Relaxed structures: amorphous SiO2/HfO2 with an oxide layer of 50% B and 50% Be

Each slab has the added oxide between SiO2 below and HfO2 above. Learned potentials melted, quenched and relaxed it. DFT then relaxed only its middle, for up to 12 steps.

A slab (B4Be4Hf24O106Si24), relaxed in r2SCAN:
162
Lattice="10.5 0 0 0 10.5 0 0 0 28" pbc="T T F"
O 6.88 1.986 5.209
O 9.453 3.037 5.199
O 0.9 5.006 5.302
O 8.8 5.603 5.423
O 7.811 8.13 5.444
O 8.746 0.333 5.582
O 3.539 5.602 5.6
O 6.226 5.941 5.702
Si 8.409 1.913 5.785
Si 9.922 4.499 5.819
O 1.839 7.519 5.813
O 4.389 0.881 5.861
O 4.967 3.49 5.908
Si 7.684 6.596 6.045
Si 5.539 1.998 6.132
Si 2.026 5.938 6.066
O 10.185 8.838 6.131
O 2.057 10.131 6.113
Si 4.941 5.082 6.218
Si 8.664 9.329 6.192
Si 1.22 8.806 6.556
Si 3.386 0.126 6.903
O 8.416 2.32 7.356
O 10.035 4.465 7.447
O 3.985 9.291 7.588
O 5.978 1.661 7.678
O 1.813 5.718 7.667
O 7.998 6.759 7.66
O 8.048 9.364 7.712
O 4.933 5.23 7.822
O 3.024 1.074 8.146
O 1.68 3.224 8.245
O 1.264 8.725 8.177
Si 0.859 4.606 8.361
O 5.887 7.891 8.371
Si 7.259 2.281 8.471
Si 7.469 8.053 8.512
Si 4.512 8.521 8.89
Si 2.84 2.385 9.04
O 6.75 3.716 9.06
Si 5.282 4.418 9.162
O 10.267 0.287 9.347
O 4.162 3.26 9.272
O 3.543 7.313 9.38
Si 0.677 9.415 9.511
O 7.813 1.398 9.685
O 0.489 4.892 9.911
O 7.746 8.03 10.086
O 10.261 8.316 10.248
O 4.865 9.458 10.167
Si 9.143 0.863 10.398
O 5.17 5.474 10.395
O 2.527 1.823 10.537
O 1.875 9.792 10.515
Si 3.882 6.438 10.716
O 2.735 5.383 11.136
Si 8.888 8.574 11.074
O 9.728 2.038 11.353
Si 1.177 5.057 11.376
O 8.728 10.151 11.376
Si 2.41 0.489 11.459
Si 4.701 9.12 11.762
O 4.098 7.568 11.863
O 0.587 6.319 12.175
O 3.641 10.303 12.247
O 0.993 3.708 12.291
Si 0.295 2.269 12.535
O 8.925 7.833 12.476
O 1.347 1.016 12.595
O 5.996 9.147 12.66
O 8.918 5.302 13.074
Si 9.797 6.635 13.085
O 7.799 3.406 13.777
B 8.118 4.675 14.001
O 10.174 2.108 14.088
Be 5.918 9.096 14.178
Be 8.511 2.244 14.301
O 10.282 7.122 14.546
O 5.514 0.261 14.711
O 4.861 7.952 14.76
B 4.113 6.959 14.873
O 2.969 1.386 15.05
B 6.819 0.237 15.149
O 7.762 5.375 15.135
O 3.297 6.005 15.102
O 7.299 9.401 15.142
O 7.668 1.341 15.235
Be 4.171 0.495 15.426
Hf 1.214 1.589 15.592
B 10.158 6.573 15.776
O 0.352 5.447 16.163
O 9.238 7.148 16.682
O 3.994 10.178 16.761
O 1.252 0.107 16.946
O 1.4 3.106 16.868
O 9.009 3.537 16.918
Hf 2.26 5.601 16.93
O 9.091 0.225 17.031
O 6.468 3.631 17.081
Hf 7.71 5.31 17.076
O 6.707 7.209 17.137
O 1.293 7.493 17.083
O 6.566 0.213 17.172
Hf 7.814 8.998 17.166
Hf 7.837 1.907 17.356
O 3.678 7.035 17.521
Hf 2.628 8.941 17.583
O 3.414 4.231 17.916
Be 2.575 2.694 18.118
O 3.942 1.893 18.399
Hf 10.38 3.679 18.447
Hf 5.085 0.22 18.528
Hf 10.36 7.127 18.537
Hf 10.411 0.175 18.553
Hf 5.182 3.587 18.591
O 9.139 5.444 18.646
Hf 5.325 7.345 18.606
O 9.273 8.859 18.657
O 9.296 1.95 18.842
O 1.235 5.449 18.876
O 6.482 1.942 19.04
O 6.178 5.455 18.967
O 4.01 9.037 19.033
O 6.558 8.99 18.976
O 1.364 2.121 19.059
O 1.272 9.063 19.088
O 0.079 0.229 20.685
O 5.33 0.231 20.689
O 0.078 3.724 20.681
O 5.328 3.729 20.689
O 0.076 7.227 20.681
O 5.328 7.229 20.688
O 2.609 0.228 20.88
O 7.859 0.233 20.883
O 2.608 3.73 20.876
O 7.857 3.731 20.883
O 2.608 7.228 20.881
O 7.858 7.232 20.888
Hf 1.494 1.978 21.162
Hf 6.743 1.982 21.172
Hf 1.496 5.477 21.163
Hf 6.746 5.481 21.173
Hf 1.496 8.978 21.165
Hf 6.746 8.982 21.171
Hf 4.081 0.228 22.272
Hf 9.333 0.231 22.272
Hf 4.079 3.728 22.272
Hf 9.333 3.728 22.27
Hf 4.082 7.228 22.273
Hf 9.335 7.229 22.273
O 0.131 1.979 22.641
O 5.379 1.978 22.649
O 0.131 5.477 22.638
O 5.38 5.48 22.647
O 0.132 8.974 22.641
O 5.38 8.978 22.644
O 2.936 1.981 22.688
O 8.188 1.982 22.697
O 2.937 5.478 22.694
O 8.19 5.479 22.699
O 2.937 8.979 22.695
O 8.19 8.985 22.698

A slab (B4Be4Hf24O106Si24), relaxed in r2SCAN:
162
Lattice="10.5 0 0 0 10.5 0 0 0 29" pbc="T T F"
O 8.882 0.385 5.478
O 0.942 1.291 5.571
O 3.593 0.827 5.705
O 0.524 9.231 5.7
O 6.196 0.616 5.79
O 0.556 6.672 5.932
Si 10.387 0.167 6.058
O 2.601 3.229 6.213
Si 7.65 1.052 6.323
Si 2.325 1.642 6.314
O 7.774 2.646 6.271
O 9.667 4.363 6.429
O 2.803 8.039 6.437
O 5.389 7.23 6.62
Si 1.197 8.036 6.553
Si 4.857 0.524 6.688
O 7.023 5.058 6.693
Si 8.195 3.984 7.05
O 4.294 5.002 7.024
Si 0.125 5.529 6.998
Si 5.708 5.776 7.281
Si 4.173 8.086 7.297
Si 2.924 4.26 7.428
O 4.696 9.592 7.39
O 10.269 0.291 7.668
O 1.544 5.079 7.658
O 7.701 0.554 7.875
O 2.305 1.253 7.917
O 4.858 1.587 7.946
O 9.619 6.216 8.092
O 0.794 8.129 8.15
O 8.339 3.732 8.646
O 8.791 8.791 8.572
Si 8.999 10.402 8.578
Si 3.509 1.893 8.823
O 3.242 3.494 8.833
O 3.883 7.493 8.791
Si 9.894 7.629 8.829
O 5.988 5.991 8.869
O 9.219 1.045 9.75
Si 8.849 2.666 9.817
Si 4.925 6.819 9.849
O 10.207 3.472 10.246
O 3.806 1.361 10.309
O 10.175 7.484 10.391
O 5.495 8.072 10.638
O 7.645 2.605 10.89
O 6.152 10.45 10.933
O 4.272 5.916 11.061
Si 4.788 0.714 11.431
O 1.087 5.643 11.464
O 7.879 8.205 11.47
Si 6.473 8.972 11.546
Si 0.243 4.248 11.557
Si 0.682 7.23 11.611
O 1.88 8.333 11.608
O 3.835 10.121 12.161
O 5.495 1.908 12.319
O 1.173 3.144 12.263
O 9.352 4.675 12.32
Si 7.03 2.441 12.365
Be 7.642 7.035 12.401
O 1.36 0.362 12.524
Si 4.705 5.814 12.636
Si 2.368 9.561 12.596
O 6.275 6.319 12.721
O 7.15 3.96 12.948
O 10.401 7.415 13.018
O 4.339 4.322 13.118
Si 1.476 1.847 13.183
O 6.158 9.029 13.161
B 8.421 4.361 13.257
O 7.995 1.635 13.427
O 3.047 1.979 13.598
B 9.402 7.93 13.779
O 4.202 6.824 13.867
O 8.227 7.203 13.875
O 2.398 8.937 14.082
Si 3.911 3.215 14.217
O 0.418 2.024 14.404
O 9.6 9.106 14.449
Hf 6.029 7.585 14.475
O 8.79 4.348 14.579
Hf 9.046 2.104 14.998
O 5.137 2.696 15.12
O 2.776 3.929 15.169
Be 8.092 5.37 15.618
B 9.039 9.495 15.64
O 6.632 5.955 15.739
Hf 2.801 7.918 15.701
O 4.853 8.589 15.861
O 9.203 0.322 16.028
B 1.914 3.36 16.034
Be 0.141 5.493 16.184
O 1.173 6.674 16.243
O 8.355 8.594 16.404
O 0.813 4.071 16.472
O 8.009 2.884 16.572
O 2.112 2.167 16.739
O 6.787 0.457 16.805
O 9.157 5.61 16.755
Hf 5.811 2.289 16.933
O 3.628 6.311 16.866
O 2.228 9.567 16.852
Be 2.778 0.693 17.252
O 4.36 0.815 17.449
Hf 5.461 5.914 17.452
Hf 5.556 9.574 17.552
O 5.437 3.998 17.775
O 6.223 7.693 17.984
Hf 8.451 0.718 18.143
O 9.87 2.188 18.349
Hf 8.772 4.072 18.32
Hf 1.743 6.011 18.259
Hf 8.579 7.755 18.268
O 9.805 9.696 18.443
Hf 1.283 2.77 18.59
O 2.743 4.242 18.611
O 0.12 7.366 18.615
Hf 1.247 9.242 18.641
O 2.71 7.751 18.691
O 2.105 0.724 18.767
O 7.138 2.282 18.765
O 7.533 5.767 18.765
O 7.263 9.619 18.806
O 0.163 4.566 18.888
O 4.741 9.506 19.65
O 4.817 5.973 19.707
O 4.684 2.425 19.964
O 8.193 7.746 20.339
Hf 3.698 0.742 20.405
O 8.279 0.718 20.369
O 8.245 4.049 20.352
Hf 3.794 4.205 20.428
O 2.252 2.525 20.46
O 2.379 5.992 20.474
Hf 3.77 7.689 20.465
O 2.307 9.405 20.493
Hf 6.706 2.455 20.734
Hf 6.706 5.958 20.733
Hf 6.706 9.456 20.737
O 5.816 0.705 21.359
O 10.291 2.446 21.39
O 5.818 4.206 21.352
O 10.29 5.951 21.393
O 5.815 7.705 21.36
O 10.29 9.45 21.402
Hf 9.228 0.704 22.106
Hf 9.23 4.204 22.093
Hf 9.228 7.704 22.102
O 2.868 0.702 22.279
Hf 1.542 2.451 22.326
O 2.87 4.205 22.278
Hf 1.543 5.952 22.328
O 2.872 7.704 22.29
Hf 1.543 9.449 22.332
O 8.012 5.948 22.449
O 8.014 2.453 22.453
O 8.011 9.45 22.459
O 0.503 0.704 23.175
O 0.503 4.199 23.166
O 0.502 7.698 23.174

A slab (B4Be4Hf24O106Si24), relaxed in r2SCAN:
162
Lattice="10.5 0 0 0 10.5 0 0 0 28" pbc="T T F"
O 8.595 2.858 5.179
O 10.207 0.818 5.444
O 0.786 3.398 5.355
O 5.875 2.416 5.501
O 2.65 5.409 5.518
O 3.262 2.797 5.654
O 3.583 8.041 5.728
O 1.741 9.798 5.72
Si 10.053 2.413 5.782
O 4.184 0.282 5.94
Si 7.246 3.088 6.081
Si 2.167 3.931 6.059
O 9.866 8.601 6.138
Si 4.482 1.883 6.185
O 5.073 6.066 6.292
Si 3.532 6.531 6.332
O 7.477 7.368 6.329
Si 3.209 9.513 6.315
Si 0.245 10.005 6.254
O 7.181 4.684 6.363
Si 6.567 6.095 6.866
Si 8.673 8.107 7.162
O 10.048 2.59 7.392
O 7.49 2.323 7.49
O 2.063 4.099 7.693
O 4.572 2.184 7.774
O 0.291 10.341 7.844
O 2.935 6.519 7.852
O 3.147 9.309 7.917
O 8.343 9.506 7.956
Si 8.811 2.454 8.412
O 8.938 7.068 8.431
O 6.499 6.269 8.487
Si 2.335 5.307 8.764
Si 9.527 10.202 8.854
Si 4.874 1.559 9.241
O 9.046 1.152 9.336
O 8.849 3.777 9.293
O 4.943 10.419 9.308
Si 3.803 9.269 9.394
Si 7.697 6.816 9.52
O 1.071 5.653 9.667
O 6.297 2.084 9.79
O 3.64 5.158 9.782
O 4.403 7.78 9.753
O 9.98 9.239 10.031
O 3.745 2.032 10.307
O 7.339 8.169 10.368
Si 4.448 6.356 10.458
O 7.843 5.649 10.622
O 2.775 9.524 10.597
Si 8.609 4.218 10.829
O 7.405 0.237 11.306
Si 6.842 1.759 11.296
Si 0.685 5.717 11.269
O 9.987 4.676 11.525
Si 10.345 8.796 11.518
O 7.958 2.917 11.556
O 0.308 7.264 11.552
Si 7.337 9.159 11.709
O 5.211 6.145 11.753
Si 3.939 2.035 11.945
O 1.991 5.271 12.098
Si 2.445 9.847 12.174
O 0.814 9.88 12.178
O 5.529 1.853 12.255
O 8.921 8.923 12.362
O 3.077 0.792 12.535
O 3.413 3.438 12.517
B 2.19 4.034 12.722
O 6.342 8.851 12.857
O 6.6 4.465 13.192
Be 5.829 5.795 13.155
O 2.853 8.672 13.176
O 1.163 3.488 13.375
Be 9.16 8.943 13.915
B 6.891 3.79 14.238
B 1.056 2.574 14.434
O 5.858 6.599 14.393
O 10.391 1.979 14.668
O 10.201 8.216 14.725
Si 2.999 8.767 14.842
Hf 6.125 8.368 14.986
O 8.108 8.969 15.032
O 4.484 9.381 15.047
O 2.196 2.398 15.2
O 7.187 3.061 15.192
O 2.117 10.072 15.351
Be 2.719 1.021 15.627
O 2.755 7.402 15.627
B 9.179 8.169 15.63
Be 10.016 1.507 16.06
O 8.975 7.497 16.76
O 8.758 1.496 16.87
O 6.159 7.837 16.959
O 0.651 1.138 17.133
O 3.21 1.159 17.083
O 5.964 1.414 17.099
O 0.817 4.639 17.119
O 3.291 4.614 17.123
O 8.588 4.631 17.153
O 6.073 4.678 17.233
Hf 2.079 6.321 17.335
Hf 7.316 2.874 17.405
O 0.996 8.188 17.369
Hf 2.128 2.982 17.501
Hf 7.411 6.213 17.572
Hf 1.896 9.96 17.553
O 3.634 9.576 18.377
O 3.656 6.643 18.532
Hf 4.829 1.114 18.595
Hf 9.741 1.079 18.726
Hf 4.686 4.64 18.664
Hf 9.959 4.587 18.687
Hf 9.946 8.097 18.738
Hf 5.062 8.211 18.721
O 8.918 9.764 18.65
O 3.576 2.87 18.894
O 8.743 2.861 18.991
O 8.796 6.404 19.026
O 0.839 2.92 19.106
O 0.883 6.312 19.108
O 6.069 2.922 19.156
O 6.13 6.391 19.183
O 6.006 9.934 19.21
O 0.87 10.031 19.225
O 4.937 1.153 20.826
O 10.188 1.159 20.82
O 4.934 4.657 20.824
O 10.182 4.658 20.821
O 4.936 8.157 20.827
O 10.185 8.15 20.823
O 2.213 1.152 21.022
O 7.465 1.153 21.013
O 2.211 4.653 21.026
O 7.461 4.653 21.014
O 2.213 8.147 21.025
O 7.463 8.154 21.015
Hf 1.099 2.902 21.308
Hf 6.347 2.902 21.305
Hf 1.097 6.4 21.313
Hf 6.347 6.403 21.303
Hf 1.1 9.9 21.307
Hf 6.346 9.903 21.308
Hf 3.684 1.15 22.411
Hf 8.934 1.153 22.403
Hf 3.685 4.651 22.412
Hf 8.931 4.652 22.405
Hf 3.684 8.149 22.414
Hf 8.932 8.152 22.406
O 2.536 2.901 22.838
O 4.977 2.902 22.777
O 7.784 2.903 22.831
O 10.225 2.905 22.776
O 2.538 6.4 22.844
O 4.98 6.403 22.78
O 7.785 6.403 22.829
O 10.226 6.402 22.785
O 2.536 9.899 22.837
O 4.978 9.905 22.783
O 7.785 9.903 22.831
O 10.226 9.906 22.774

A slab (B4Be4Hf24O106Si24), relaxed in r2SCAN:
162
Lattice="10.5 0 0 0 10.5 0 0 0 28" pbc="T T F"
O 2.804 2.815 5.224
O 8.186 3.61 5.205
O 4.209 0.537 5.435
O 5.684 2.677 5.371
O 0.268 4.088 5.545
O 9.304 6.249 5.461
O 7.726 0.898 5.589
O 0.856 7.983 5.646
Si 4.201 2.12 5.797
Si 7.235 2.443 5.879
Si 9.264 4.665 5.878
O 8.827 8.846 5.888
O 6.186 9.282 5.867
O 3.549 8.567 5.955
Si 1.425 3.113 6.115
Si 9.853 7.605 6.198
Si 4.667 9.713 6.255
Si 7.643 9.903 6.28
O 0.707 1.694 6.509
Si 2.077 8.446 6.63
O 1.689 9.894 7.234
O 4.124 2.274 7.402
O 8.797 4.752 7.433
O 7.365 2.613 7.502
O 1.978 3.761 7.501
Si 0.971 0.713 7.792
O 10.065 7.369 7.824
O 4.688 10.034 7.844
O 2.145 7.383 7.863
O 7.71 10.076 7.891
Si 2.926 2.761 8.37
Si 7.881 3.848 8.419
O 6.514 4.853 8.523
O 10.11 0.345 8.555
O 5.365 7.494 8.594
O 1.993 1.491 8.799
Si 0.854 7.152 8.827
Si 4.829 8.976 9.102
Si 8.7 10.294 9.139
Si 5.936 6.143 9.339
O 3.782 3.28 9.625
O 0.974 5.809 9.736
O 8.438 3.697 9.922
O 0.885 8.407 9.879
O 3.416 8.851 9.862
O 8.711 8.888 9.931
O 8.2 0.896 10.206
O 7.244 6.629 10.17
O 5.845 9.558 10.213
O 4.687 5.642 10.28
Si 2.175 8.601 10.848
Si 4.463 4.109 10.85
Si 8.057 7.801 10.91
O 6.132 3.916 11.229
Si 1.609 5.734 11.257
Si 7.715 3.779 11.396
O 2.652 4.517 11.435
O 2.298 7.141 11.619
O 9.37 7.063 11.552
Si 8.12 0.936 11.827
Be 2.468 2.931 11.785
O 1.495 1.906 11.909
Si 5.965 9.504 11.857
B 9.542 5.815 11.962
O 2.043 9.702 12.02
O 4.124 2.879 12.076
O 7.146 8.386 12.096
O 0.309 5.343 12.247
O 6.676 0.399 12.303
O 8.187 2.504 12.263
O 8.516 4.941 12.315
O 9.408 0.19 12.45
Be 1.24 0.579 12.489
O 4.616 9.203 12.587
Be 3.225 9.319 13.152
Si 4.485 3.001 13.675
B 9.822 0.025 13.806
O 0.627 0.396 13.985
O 5.955 2.697 14.121
O 3.837 4.435 14.154
O 3.256 2.152 14.487
Hf 9.71 4.324 14.455
O 1.175 3.825 14.61
O 2.791 9.388 14.569
O 8.941 10.007 14.677
Si 2.677 3.738 15.083
O 9.289 2.574 15.341
O 7.796 4.678 15.296
Hf 2.414 0.476 15.506
Hf 7.178 2.723 15.722
O 10.08 5.622 15.79
O 6.897 0.701 16.172
B 0.856 7.873 16.512
O 10.361 8.654 16.508
Hf 8.258 9.555 16.483
O 3.072 3.731 16.602
O 1.9 7.166 16.573
O 3.941 0.355 16.694
O 7.706 7.544 16.93
O 1.111 1.006 16.96
O 5.786 2.906 17.139
Hf 8.505 5.639 17.088
O 4.71 7.009 17.335
Hf 10.043 2.299 17.363
O 9.197 0.402 17.468
O 8.283 3.483 17.589
Hf 5.496 0.802 17.741
O 0.899 3.685 18.046
O 6.828 9.652 18.289
Hf 3.011 7.391 18.426
Hf 6.167 7.508 18.439
B 0.712 4.998 18.457
O 1.927 9 18.481
Hf 3.089 3.662 18.58
O 9.968 5.526 18.618
O 7.03 5.572 18.559
Hf 0.394 10.214 18.672
O 1.925 5.565 18.778
Hf 6.528 3.601 18.931
O 4.281 2.041 19.03
O 6.941 1.597 19.115
O 4.56 4.874 19.085
O 10.181 1.666 19.226
O 4.551 8.607 19.176
O 9.589 8.924 19.167
Be 7.57 0.19 19.312
O 2.982 0.041 20.73
O 8.233 0.035 20.73
O 2.979 3.53 20.726
O 8.229 3.538 20.729
O 2.984 7.036 20.725
O 8.232 7.035 20.731
O 0.259 0.035 20.927
O 5.512 0.036 20.921
O 0.257 3.536 20.925
O 5.507 3.533 20.923
O 0.26 7.034 20.919
O 5.51 7.036 20.927
Hf 4.393 1.784 21.213
Hf 9.645 1.784 21.213
Hf 4.396 5.284 21.209
Hf 9.643 5.285 21.214
Hf 4.397 8.786 21.211
Hf 9.646 8.784 21.214
Hf 1.731 0.034 22.315
Hf 6.981 0.034 22.313
Hf 1.731 3.533 22.313
Hf 6.978 3.534 22.313
Hf 1.732 7.033 22.308
Hf 6.982 7.034 22.316
O 0.583 1.785 22.741
O 3.024 1.786 22.689
O 5.831 1.784 22.74
O 8.273 1.787 22.684
O 0.584 5.287 22.739
O 3.026 5.284 22.679
O 5.833 5.284 22.738
O 8.275 5.286 22.689
O 0.585 8.782 22.74
O 3.026 8.786 22.681
O 5.834 8.788 22.741
O 8.276 8.784 22.687

A slab (B4Be4Hf24O106Si24), relaxed in r2SCAN:
162
Lattice="10.5 0 0 0 10.5 0 0 0 28" pbc="T T F"
O 7.322 1.73 5.31
O 6.641 9.567 5.39
O 9.236 10.458 5.419
O 0.609 8.67 5.535
O 7.77 4.581 5.628
O 7.495 7.1 5.576
O 1.306 0.767 5.778
O 10.034 6.24 5.841
Si 7.697 0.242 5.862
O 2.22 6.694 6.035
O 4.83 7.526 5.977
Si 6.352 8.117 6.122
Si 0.179 10.134 6.073
O 3.028 2.708 6.249
Si 7.357 3.101 6.216
Si 8.454 5.959 6.218
O 4.219 4.967 6.338
Si 0.727 7.261 6.336
Si 3.73 6.478 6.602
O 5.844 3.1 6.834
Si 1.938 1.7 6.95
Si 4.263 3.494 7.005
O 8.655 2.882 7.145
O 7.672 0.173 7.496
O 6.643 8.289 7.705
O 0.143 10.117 7.703
O 0.671 2.4 7.751
O 8.443 6.073 7.851
O 0.541 7.594 7.936
O 2.887 0.908 8.037
O 3.634 6.554 8.2
Si 9.725 2.888 8.332
Si 7.491 9.409 8.505
O 3.903 3.24 8.597
Si 0.024 8.908 8.784
O 10.012 4.357 8.967
O 8.914 8.854 9.056
Si 3.444 1.819 9.319
Si 9 5.589 9.295
O 9.48 1.87 9.586
Si 3.114 6.553 9.671
O 6.649 9.907 9.852
O 4.405 0.734 10.028
O 1.023 9.084 9.987
O 2.281 5.301 10.151
O 7.642 5.329 10.151
O 9.935 6.599 10.183
O 3.597 7.859 10.333
O 2.557 2.557 10.482
Si 5.619 0.113 10.915
Si 9.853 1.706 11.189
Si 2.683 4.021 11.221
Si 0.712 9.444 11.539
O 0.464 0.522 11.558
O 4.195 4.533 11.568
O 6.064 1.38 11.814
Si 7.354 5.271 11.773
Si 9.899 6.947 11.777
Be 3.623 8.357 11.789
O 8.491 1.185 11.861
O 10.276 3.068 11.859
O 9.894 8.58 11.957
O 5.027 9.409 12.022
O 7.284 3.694 12.074
O 6 6.003 12.321
O 2.036 8.776 12.284
O 8.611 6.171 12.361
Si 7.351 2.115 12.547
O 1.972 4.046 12.616
O 0.778 6.578 12.592
O 3.396 6.927 12.646
Si 4.474 5.596 12.799
Be 0.701 3.37 13.022
B 1.944 7.395 13.04
Si 5.489 9.311 13.722
O 6.544 8.097 14.035
O 6.211 0.156 14.105
O 7.721 2.294 14.107
O 4.304 5.082 14.294
O 1.753 7.626 14.389
O 4.077 9.104 14.443
O 0.401 3.047 14.512
O 9.106 5.241 14.82
B 7.35 7.796 15.119
O 8.76 8.002 15.057
Hf 10.452 6.664 15.152
Hf 8.859 3.41 15.32
O 1.371 5.136 15.4
Be 6.523 0.306 15.567
B 1.026 3.687 15.634
Hf 2.805 8.678 15.928
Hf 3.415 5.088 16.117
O 2.298 3.166 16.264
O 6.842 7.359 16.308
O 0.763 8.329 16.412
O 7.605 10.124 16.424
O 3.673 7.009 16.467
O 2.602 0.168 16.617
O 5.374 0.596 16.594
O 10.496 3.569 16.714
O 7.593 3.4 16.791
O 4.735 3.678 16.888
Hf 9.116 8.879 17.035
Hf 3.857 1.816 17.128
O 9.806 6.697 17.153
O 10.045 0.274 17.285
O 2.257 5.314 17.996
Be 9.153 5.615 18.064
B 9.403 1.186 18.151
O 2.457 8.681 18.241
Hf 1.241 3.588 18.337
Hf 6.353 3.807 18.262
Hf 1.169 7.117 18.322
Hf 6.373 7.137 18.294
Hf 1.422 10.434 18.317
Hf 6.515 10.468 18.254
O 8.114 1.277 18.446
O 7.694 5.493 18.402
O 7.82 8.671 18.516
O 2.452 1.83 18.587
O 5.302 1.862 18.746
O 5.291 8.861 18.743
O 10.38 1.905 18.831
O 5.217 5.459 18.762
O 10.47 8.812 18.833
O 10.39 5.191 18.901
O 1.151 0.083 20.464
O 6.4 0.083 20.453
O 1.15 3.581 20.46
O 6.398 3.586 20.453
O 1.152 7.087 20.459
O 6.4 7.083 20.451
O 3.873 0.087 20.646
O 3.869 3.584 20.645
O 9.122 7.087 20.648
O 9.126 0.084 20.653
O 9.124 3.585 20.653
O 3.874 7.085 20.653
Hf 4.989 1.836 20.933
Hf 10.241 1.835 20.945
Hf 4.986 5.334 20.935
Hf 10.237 5.337 20.939
Hf 4.989 8.836 20.933
Hf 10.241 8.835 20.944
Hf 2.407 0.084 22.044
Hf 7.653 0.083 22.039
Hf 2.403 3.583 22.043
Hf 7.65 3.584 22.04
Hf 2.403 7.084 22.044
Hf 7.65 7.084 22.038
O 1.108 1.836 22.421
O 6.357 1.837 22.406
O 1.105 5.338 22.411
O 6.353 5.335 22.41
O 1.111 8.833 22.419
O 6.357 8.835 22.407
O 3.552 1.835 22.462
O 8.798 1.834 22.466
O 3.547 5.33 22.463
O 8.795 5.337 22.462
O 3.553 8.838 22.462
O 8.799 8.832 22.466

A slab (B4Be4Hf24O106Si24), relaxed in r2SCAN:
162
Lattice="10.5 0 0 0 10.5 0 0 0 28" pbc="T T F"
O 2.17 0.05 5.231
O 9.89 1.242 5.191
O 4.675 0.869 5.257
O 7.197 1.579 5.434
O 4.207 8.718 5.593
O 5.341 3.475 5.712
Si 0.76 0.581 5.884
Si 3.661 10.243 5.861
Si 5.706 1.906 5.976
O 4.379 6.017 5.971
O 2.787 3.875 6.073
Si 8.631 1.666 6.184
Si 4.265 4.461 6.426
Si 4.683 7.5 6.583
O 0.191 9.733 6.591
O 0.354 4.46 6.742
O 1.183 1.843 6.809
O 8.65 3.185 6.773
O 6.298 7.531 6.845
Si 1.56 3.396 7.021
O 8.454 5.859 7.148
O 8.646 0.603 7.426
Si 9.352 4.511 7.377
O 3.704 10.429 7.486
O 5.608 1.663 7.593
Si 7.62 7.162 7.732
O 8.622 8.437 7.729
Si 9.533 9.768 7.733
O 3.813 7.754 7.939
O 4.452 4.374 8.05
Si 4.726 0.668 8.517
O 2.054 3.38 8.566
O 9.582 4.357 8.973
Si 3.298 4.306 9.185
O 7.232 6.674 9.23
O 9.822 9.857 9.297
O 3.68 1.5 9.482
O 2.972 5.865 9.529
Si 3.404 7.432 9.457
O 5.479 10.203 9.576
O 2.024 8.184 9.827
O 1.198 0.68 10.153
O 10.491 6.619 10.163
Si 10.015 5.08 10.325
O 4.515 8.008 10.515
O 3.866 3.776 10.597
Si 2.666 1.051 10.666
Si 7.322 6.029 10.714
Si 10.43 10.332 10.688
O 6.113 4.977 10.915
Si 0.974 7.648 10.935
O 0.725 4.232 11.002
Si 4.83 9.567 10.973
O 8.626 5.125 11.116
O 3.352 10.244 11.308
O 0.277 8.978 11.522
O 9.489 0.759 11.622
Si 4.839 4.428 11.721
O 7.334 7.255 11.746
O 2.316 2.133 11.856
Si 1.262 3.311 12.21
O 1.657 6.813 12.158
O 4.089 5.735 12.341
O 5.581 9.974 12.321
O 5.149 3.371 12.93
O 10.476 2.803 13.005
Si 2.643 5.876 12.997
Si 9.459 1.506 13.071
O 2.166 4.284 13.199
Si 7.453 6.994 13.353
O 8.03 2.109 13.477
Be 4.724 10.376 13.537
O 7.535 5.375 13.59
O 5.951 7.433 13.839
O 8.762 7.638 13.958
O 10.161 0.562 14.19
Hf 6.985 3.671 14.192
O 4.161 1.067 14.511
O 2.751 6.341 14.523
O 4.371 9.141 14.49
B 5.598 8.465 14.629
Hf 3.743 2.967 14.8
Be 9.641 7.493 15.139
O 5.291 4.323 15.199
O 0.766 7.589 15.215
O 1.807 2.611 15.377
B 1.983 6.981 15.429
O 6.461 8.858 15.601
Be 3.683 10.125 15.613
Hf 0.597 0.918 15.845
Be 0.679 3.518 16.021
O 7.593 3.701 16.105
O 2.107 10.095 16.217
O 10.072 2.553 16.556
O 0.714 4.88 16.559
O 9.204 7.506 16.609
O 2.514 7.195 16.677
O 4.08 3.155 16.856
O 4.444 10.031 16.982
O 10.037 10.139 16.988
Hf 5.854 4.558 17.172
O 5.179 6.642 17.245
Hf 0.722 8.392 17.237
Hf 5.915 8.641 17.453
B 0.736 5.237 17.914
Hf 8.719 3.254 17.955
O 6.756 0.262 18.058
O 7.58 5.174 18.143
O 6.649 2.653 18.159
O 0.456 6.609 18.168
B 6.078 1.433 18.34
O 2.131 1.496 18.417
Hf 8.865 6.724 18.405
O 2.078 4.939 18.515
Hf 3.469 6.722 18.451
O 7.525 8.326 18.544
Hf 8.703 10.154 18.543
Hf 3.186 10.284 18.498
Hf 3.113 3.204 18.587
O 2.14 8.619 18.68
O 10.066 4.632 18.775
O 4.805 1.397 18.944
O 9.333 1.517 18.901
O 4.605 4.83 18.926
O 4.599 8.445 19.037
O 9.962 8.599 19.024
O 3.483 3.192 20.636
O 8.734 3.185 20.631
O 3.476 6.701 20.64
O 8.728 6.695 20.632
O 3.474 10.199 20.637
O 8.724 10.196 20.63
O 0.761 3.193 20.824
O 6.011 3.194 20.824
O 0.754 6.695 20.831
O 6.003 6.696 20.833
O 0.752 10.196 20.831
O 6.002 10.194 20.832
Hf 4.89 1.446 21.119
Hf 10.14 1.445 21.116
Hf 4.894 4.943 21.12
Hf 10.145 4.941 21.115
Hf 4.887 8.447 21.125
Hf 10.139 8.446 21.117
Hf 2.227 3.193 22.218
Hf 7.478 3.19 22.215
Hf 2.225 6.695 22.221
Hf 7.478 6.693 22.217
Hf 2.223 10.197 22.221
Hf 7.475 10.194 22.217
O 1.076 1.449 22.645
O 3.518 1.446 22.593
O 6.328 1.447 22.645
O 8.768 1.44 22.59
O 1.081 4.943 22.644
O 3.522 4.944 22.589
O 6.333 4.941 22.645
O 8.773 4.94 22.583
O 1.076 8.446 22.644
O 6.328 8.444 22.647
O 8.768 8.445 22.587
O 3.517 8.451 22.597
